Relaxed crystal structures

BiInS2 (P21/m), relaxed in r2SCANh:
{"group": "P2_1/m", "cell": {"a": 6.401, "b": 4.028, "c": 9.002, "beta": 112.84}, "sites": [["Bi", "2e", 0.1878, 0.25, 0.0208], ["In", "2e", 0.7528, 0.25, 0.4809], ["S", "2e", 0.1691, 0.25, 0.6797], ["S", "2e", 0.3192, 0.25, 0.3416]]}

In5As3S3 (Cm), relaxed in r2SCAN:
{"group": "Cm", "cell": {"a": 7.157, "b": 12.571, "c": 7.308, "beta": 110.09}, "sites": [["In", "4b", 0, 0.3404, 0], ["In", "2a", 0.492, 0, 0.5401], ["In", "4b", 0.4941, 0.3364, 0.5283], ["As", "4b", 0.1061, 0.3327, 0.3854], ["As", "2a", 0.684, 0, 0.9123], ["S", "2a", 0.1145, 0, 0.4052], ["S", "4b", 0.6221, 0.3338, 0.8941]]}
